Relaxed structures from a DFT study of CH3CCH2 adsorbed on Al-terminated γ-TiAl(110)

They can include metastable forms and reference structures, such as a clean host or a free molecule. Learned potentials proposed many of the starting structures, and made any amorphous part.

A slab (Al48C3H5Ti36), relaxed in rev-vdW-DF2 with the first 48 atoms held:
92
Lattice="12.1905 0 0 -4.0635 11.2331 0 0 0 25" pbc="T T F"
Al 0 1.404 6
Al 4.064 1.404 6
Al 8.127 1.404 6
Al 0 4.212 6
Al 4.064 4.212 6
Al 8.127 4.212 6
Al 0 7.021 6
Al 4.064 7.021 6
Al 8.127 7.021 6
Al 0 9.829 6
Al 4.064 9.829 6
Al 8.127 9.829 6
Ti 2.032 0 7.404
Ti 6.095 0 7.404
Ti 10.159 0 7.404
Ti 2.032 2.808 7.404
Ti 6.095 2.808 7.404
Ti 10.159 2.808 7.404
Ti -2.032 5.617 7.404
Ti 2.032 5.617 7.404
Ti 6.095 5.617 7.404
Ti -2.032 8.425 7.404
Ti 2.032 8.425 7.404
Ti 6.095 8.425 7.404
Al 0 1.404 8.808
Al 4.064 1.404 8.808
Al 8.127 1.404 8.808
Al 0 4.212 8.808
Al 4.064 4.212 8.808
Al 8.127 4.212 8.808
Al 0 7.021 8.808
Al 4.064 7.021 8.808
Al 8.127 7.021 8.808
Al 0 9.829 8.808
Al 4.064 9.829 8.808
Al 8.127 9.829 8.808
Ti 2.032 0 10.212
Ti 6.095 0 10.212
Ti 10.159 0 10.212
Ti 2.032 2.808 10.212
Ti 6.095 2.808 10.212
Ti 10.159 2.808 10.212
Ti -2.032 5.617 10.212
Ti 2.032 5.617 10.212
Ti 6.095 5.617 10.212
Ti -2.032 8.425 10.212
Ti 2.032 8.425 10.212
Ti 6.095 8.425 10.212
Al 0.009 1.434 11.63
Al 4.065 1.384 11.627
Al 8.131 1.39 11.637
Al 4.068 4.215 11.631
Al 8.105 4.176 11.604
Al 0.023 4.252 11.636
Al 4.07 7.018 11.634
Al 8.099 7.032 11.605
Al 0.001 9.801 11.641
Al 4.069 9.827 11.641
Al 8.118 9.841 11.617
Al 0.002 7.008 11.726
Ti 2.004 0.008 13.015
Ti 10.201 0.042 13.033
Ti 2.07 2.839 13.019
Ti 6.086 2.751 13.013
Ti 6.12 5.588 13.011
Ti 9.997 5.58 12.975
Ti -2.094 8.419 13.033
Ti 6.096 8.444 13.045
Ti 10.172 2.842 13.078
Ti 2.099 8.393 13.139
Ti 2.025 11.175 13.065
Ti 2.11 5.647 13.238
Al 4.056 1.369 14.348
Al 8.127 1.393 14.349
Al 0.029 4.298 14.306
Al -0.079 9.809 14.343
Al 0.048 1.451 14.36
Al 4.166 4.149 14.358
Al 8.078 4.171 14.357
Al 4.272 6.977 14.397
Al 8.094 7.016 14.356
Al 4.155 9.867 14.364
Al 8.122 9.851 14.351
Al -0.512 7.019 14.581
C 2.161 6.976 15.103
H 1.792 8.075 15.098
C 1.057 5.982 15.301
H 2.807 6.997 16.018
C 1.121 5.262 16.656
H 0.345 4.481 16.782
H 2.096 4.756 16.787
H 0.978 5.974 17.487

A slab (Al48C3H5Ti36), relaxed in rev-vdW-DF2 with the first 48 atoms held:
92
Lattice="12.1905 0 0 -4.0635 11.2331 0 0 0 25" pbc="T T F"
Al 0 1.404 6
Al 4.064 1.404 6
Al 8.127 1.404 6
Al 0 4.212 6
Al 4.064 4.212 6
Al 8.127 4.212 6
Al 0 7.021 6
Al 4.064 7.021 6
Al 8.127 7.021 6
Al 0 9.829 6
Al 4.064 9.829 6
Al 8.127 9.829 6
Ti 2.032 0 7.404
Ti 6.095 0 7.404
Ti 10.159 0 7.404
Ti 2.032 2.808 7.404
Ti 6.095 2.808 7.404
Ti 10.159 2.808 7.404
Ti -2.032 5.617 7.404
Ti 2.032 5.617 7.404
Ti 6.095 5.617 7.404
Ti -2.032 8.425 7.404
Ti 2.032 8.425 7.404
Ti 6.095 8.425 7.404
Al 0 1.404 8.808
Al 4.064 1.404 8.808
Al 8.127 1.404 8.808
Al 0 4.212 8.808
Al 4.064 4.212 8.808
Al 8.127 4.212 8.808
Al 0 7.021 8.808
Al 4.064 7.021 8.808
Al 8.127 7.021 8.808
Al 0 9.829 8.808
Al 4.064 9.829 8.808
Al 8.127 9.829 8.808
Ti 2.032 0 10.212
Ti 6.095 0 10.212
Ti 10.159 0 10.212
Ti 2.032 2.808 10.212
Ti 6.095 2.808 10.212
Ti 10.159 2.808 10.212
Ti -2.032 5.617 10.212
Ti 2.032 5.617 10.212
Ti 6.095 5.617 10.212
Ti -2.032 8.425 10.212
Ti 2.032 8.425 10.212
Ti 6.095 8.425 10.212
Al 0.024 1.416 11.606
Al 4.062 1.4 11.636
Al 0.01 4.213 11.616
Al 4.068 4.212 11.639
Al 8.113 4.192 11.646
Al 0.002 7.023 11.617
Al 4.063 7.037 11.64
Al 8.111 6.998 11.639
Al -0.002 9.838 11.63
Al 8.141 9.792 11.604
Al 4.048 9.861 11.638
Al 8.121 1.392 11.723
Ti 2.045 2.816 13.042
Ti 10.205 2.804 13.034
Ti -2.001 5.604 13.025
Ti 2.022 5.637 13.01
Ti -2.036 8.388 13.003
Ti 1.999 8.46 13.021
Ti -2.065 11.208 13.014
Ti 6.248 11.193 12.971
Ti 6.031 2.783 13.141
Ti 6.066 5.595 13.076
Ti 6.093 8.432 13.089
Ti 6.035 0.028 13.236
Al 0.023 4.217 14.345
Al 8.182 4.205 14.345
Al -0.002 7.016 14.345
Al 4.047 9.903 14.309
Al 0.027 1.401 14.354
Al 3.867 1.355 14.394
Al 3.974 4.246 14.369
Al 8.141 6.989 14.351
Al 4.013 7.054 14.361
Al -0.103 9.776 14.353
Al 8.166 9.788 14.36
Al 8.64 1.399 14.591
C 5.974 1.353 15.103
H 6.344 2.453 15.097
C 7.076 0.359 15.307
H 5.326 1.377 16.017
C 2.942 10.869 16.659
H 3.715 10.086 16.784
H 1.965 10.367 16.787
H 7.148 0.346 17.492

A slab (Al48C3H5Ti36), relaxed in rev-vdW-DF2 with the first 48 atoms held:
92
Lattice="12.1905 0 0 -4.0635 11.2331 0 0 0 25" pbc="T T F"
Al 0 1.404 6
Al 4.064 1.404 6
Al 8.127 1.404 6
Al 0 4.212 6
Al 4.064 4.212 6
Al 8.127 4.212 6
Al 0 7.021 6
Al 4.064 7.021 6
Al 8.127 7.021 6
Al 0 9.829 6
Al 4.064 9.829 6
Al 8.127 9.829 6
Ti 2.032 0 7.404
Ti 6.095 0 7.404
Ti 10.159 0 7.404
Ti 2.032 2.808 7.404
Ti 6.095 2.808 7.404
Ti 10.159 2.808 7.404
Ti -2.032 5.617 7.404
Ti 2.032 5.617 7.404
Ti 6.095 5.617 7.404
Ti -2.032 8.425 7.404
Ti 2.032 8.425 7.404
Ti 6.095 8.425 7.404
Al 0 1.404 8.808
Al 4.064 1.404 8.808
Al 8.127 1.404 8.808
Al 0 4.212 8.808
Al 4.064 4.212 8.808
Al 8.127 4.212 8.808
Al 0 7.021 8.808
Al 4.064 7.021 8.808
Al 8.127 7.021 8.808
Al 0 9.829 8.808
Al 4.064 9.829 8.808
Al 8.127 9.829 8.808
Ti 2.032 0 10.212
Ti 6.095 0 10.212
Ti 10.159 0 10.212
Ti 2.032 2.808 10.212
Ti 6.095 2.808 10.212
Ti 10.159 2.808 10.212
Ti -2.032 5.617 10.212
Ti 2.032 5.617 10.212
Ti 6.095 5.617 10.212
Ti -2.032 8.425 10.212
Ti 2.032 8.425 10.212
Ti 6.095 8.425 10.212
Al 4.074 1.415 11.621
Al 8.119 1.411 11.617
Al -0.003 4.203 11.64
Al 4.063 4.213 11.633
Al 8.125 4.222 11.631
Al 0.002 7.013 11.63
Al 4.062 7.015 11.631
Al 8.126 7.034 11.645
Al 0.015 9.82 11.615
Al 4.055 9.823 11.618
Al 8.131 9.834 11.64
Al -0.006 1.391 11.661
Ti 6.1 0.005 13.025
Ti 6.098 2.823 13.037
Ti 10.14 2.812 13.035
Ti -2.031 5.624 13.044
Ti 2.031 5.604 13.045
Ti 6.091 5.627 13.047
Ti 2.038 8.409 13.024
Ti -1.941 11.228 12.984
Ti 6.018 11.221 13.012
Ti 2.035 2.795 13.059
Ti -2.005 8.43 13.051
Ti 6.066 8.432 13.065
Al 8.115 1.417 14.348
Al 0.036 9.823 14.348
Al 4.068 1.402 14.366
Al -0.014 4.209 14.368
Al 4.063 4.21 14.364
Al 8.128 4.221 14.365
Al 0.009 7.019 14.363
Al 4.05 7.012 14.367
Al 8.125 7.029 14.37
Al 4.035 9.825 14.362
Al 8.115 9.787 14.444
Al 0 1.435 14.495
C 11.973 0.215 16.127
H -2.289 10.596 16.103
H 9.819 0.434 16.383
C -3.3 10.558 16.515
C 10.733 0.295 16.977
H -3.445 9.89 17.376
H 10.825 1.183 17.629
H 6.546 10.645 17.626

A slab (Al48C3H5Ti36), relaxed in rev-vdW-DF2 with the first 48 atoms held:
92
Lattice="12.1905 0 0 -4.0635 11.2331 0 0 0 25" pbc="T T F"
Al 0 1.404 6
Al 4.064 1.404 6
Al 8.127 1.404 6
Al 0 4.212 6
Al 4.064 4.212 6
Al 8.127 4.212 6
Al 0 7.021 6
Al 4.064 7.021 6
Al 8.127 7.021 6
Al 0 9.829 6
Al 4.064 9.829 6
Al 8.127 9.829 6
Ti 2.032 0 7.404
Ti 6.095 0 7.404
Ti 10.159 0 7.404
Ti 2.032 2.808 7.404
Ti 6.095 2.808 7.404
Ti 10.159 2.808 7.404
Ti -2.032 5.617 7.404
Ti 2.032 5.617 7.404
Ti 6.095 5.617 7.404
Ti -2.032 8.425 7.404
Ti 2.032 8.425 7.404
Ti 6.095 8.425 7.404
Al 0 1.404 8.808
Al 4.064 1.404 8.808
Al 8.127 1.404 8.808
Al 0 4.212 8.808
Al 4.064 4.212 8.808
Al 8.127 4.212 8.808
Al 0 7.021 8.808
Al 4.064 7.021 8.808
Al 8.127 7.021 8.808
Al 0 9.829 8.808
Al 4.064 9.829 8.808
Al 8.127 9.829 8.808
Ti 2.032 0 10.212
Ti 6.095 0 10.212
Ti 10.159 0 10.212
Ti 2.032 2.808 10.212
Ti 6.095 2.808 10.212
Ti 10.159 2.808 10.212
Ti -2.032 5.617 10.212
Ti 2.032 5.617 10.212
Ti 6.095 5.617 10.212
Ti -2.032 8.425 10.212
Ti 2.032 8.425 10.212
Ti 6.095 8.425 10.212
Al -0.009 1.385 11.633
Al 4.045 1.406 11.625
Al 8.137 1.398 11.634
Al 0.009 4.205 11.625
Al 4.054 4.225 11.623
Al 8.139 4.204 11.629
Al 0.011 7.027 11.625
Al 4.079 7.038 11.639
Al 8.129 7.027 11.635
Al -0.006 9.837 11.631
Al 4.063 9.835 11.646
Al 8.109 9.81 11.65
Ti 6.064 0.043 13.04
Ti 2.034 2.817 13.02
Ti 6.053 2.831 13.021
Ti 10.185 2.774 13.046
Ti -1.984 5.596 13.008
Ti 6.12 5.611 12.999
Ti -2.001 8.417 13.041
Ti 2.02 5.64 13.057
Ti 2.02 8.454 13.058
Ti -2.067 11.221 13.066
Ti 6.093 11.165 13.123
Ti 6.06 8.426 13.206
Al 0.039 1.414 14.346
Al 8.076 1.475 14.332
Al 8.142 4.213 14.34
Al 8.257 6.955 14.315
Al 4.04 1.423 14.354
Al 0.011 4.206 14.353
Al 4.06 4.238 14.352
Al 0.008 7.028 14.357
Al 4.01 7.032 14.369
Al -0.014 9.848 14.358
Al 8.184 9.753 14.399
Al 3.882 9.985 14.41
C 5.888 9.594 15.105
C 5.463 8.152 15.463
H 6.23 7.582 16.022
H 4.592 8.199 16.168
H 10.542 0.167 16.269
C 6.236 10.339 16.413
H 7.097 9.859 16.928
H 5.39 10.282 17.123
